Relaxed crystal structures

ZnCr2F12 (P-1), relaxed in r2SCAN+rVV10:
{"group": "P-1", "cell": {"a": 4.791, "b": 5.154, "c": 8.348, "alpha": 105.43, "beta": 90.07, "gamma": 116.74}, "sites": [["Zn", "1a", 0, 0, 0], ["Cr", "2i", 0.2616, 0.4885, 0.7353], ["F", "2i", -0.0028, 0.2662, 0.8628], ["F", "2i", 0.0098, 0.7315, 0.4424], ["F", "2i", 0.0637, 0.724, 0.7959], ["F", "2i", 0.4301, 0.2554, 0.7114], ["F", "2i", 0.4633, 0.2618, 0.0666], ["F", "2i", 0.5044, 0.7346, 0.6348]]}

AgSb2F12 (P-1), relaxed in r2SCAN+rVV10:
{"group": "P-1", "cell": {"a": 5.014, "b": 5.349, "c": 8.513, "alpha": 76.8, "beta": 89.7, "gamma": 67.91}, "sites": [["Ag", "1a", 0, 0, 0], ["Sb", "2i", 0.2387, 0.5256, 0.7271], ["F", "2i", 0.1522, 0.2516, 0.2744], ["F", "2i", 0.1739, 0.2751, 0.6271], ["F", "2i", 0.1995, 0.2889, 0.9356], ["F", "2i", 0.3063, 0.7427, 0.8702], ["F", "2i", 0.3082, 0.7526, 0.5455], ["F", "2i", 0.3617, 0.6962, 0.2217]]}

MnSb2F12 (P-1), relaxed in r2SCAN+rVV10:
{"group": "P-1", "cell": {"a": 4.988, "b": 5.489, "c": 8.544, "alpha": 74.41, "beta": 89.87, "gamma": 63.1}, "sites": [["Mn", "1a", 0, 0, 0], ["Sb", "2i", 0.2574, 0.5151, 0.7293], ["F", "2i", 0.0345, 0.2578, 0.4538], ["F", "2i", -0.0033, 0.73, 0.8663], ["F", "2i", 0.0655, 0.2715, 0.7949], ["F", "2i", 0.4482, 0.7436, 0.7122], ["F", "2i", 0.4716, 0.7346, 0.0641], ["F", "2i", 0.4645, 0.7381, 0.3708]]}

AgBi2F12 (P-1), relaxed in r2SCAN+rVV10:
{"group": "P-1", "cell": {"a": 5.026, "b": 5.485, "c": 8.685, "alpha": 76.87, "beta": 89.76, "gamma": 66.95}, "sites": [["Ag", "1a", 0, 0, 0], ["Bi", "2i", 0.2296, 0.5289, 0.719], ["F", "2i", 0.1848, 0.2374, 0.2785], ["F", "2i", 0.167, 0.2653, 0.6171], ["F", "2i", 0.1945, 0.2816, 0.9353], ["F", "2i", 0.2974, 0.7506, 0.8709], ["F", "2i", 0.3137, 0.7609, 0.5337], ["F", "2i", 0.3456, 0.7021, 0.2202]]}

CuSb2F12 (P-1), relaxed in r2SCAN+rVV10:
{"group": "P-1", "cell": {"a": 4.926, "b": 5.28, "c": 8.493, "alpha": 75.33, "beta": 88.6, "gamma": 63.88}, "sites": [["Cu", "1a", 0, 0, 0], ["Sb", "2i", 0.2258, 0.5127, 0.7312], ["F", "2i", 0.1922, 0.2585, 0.2784], ["F", "2i", 0.1946, 0.2549, 0.6269], ["F", "2i", 0.1919, 0.2524, 0.9386], ["F", "2i", 0.2649, 0.7376, 0.8752], ["F", "2i", 0.2954, 0.7496, 0.5497], ["F", "2i", 0.3492, 0.7253, 0.2064]]}
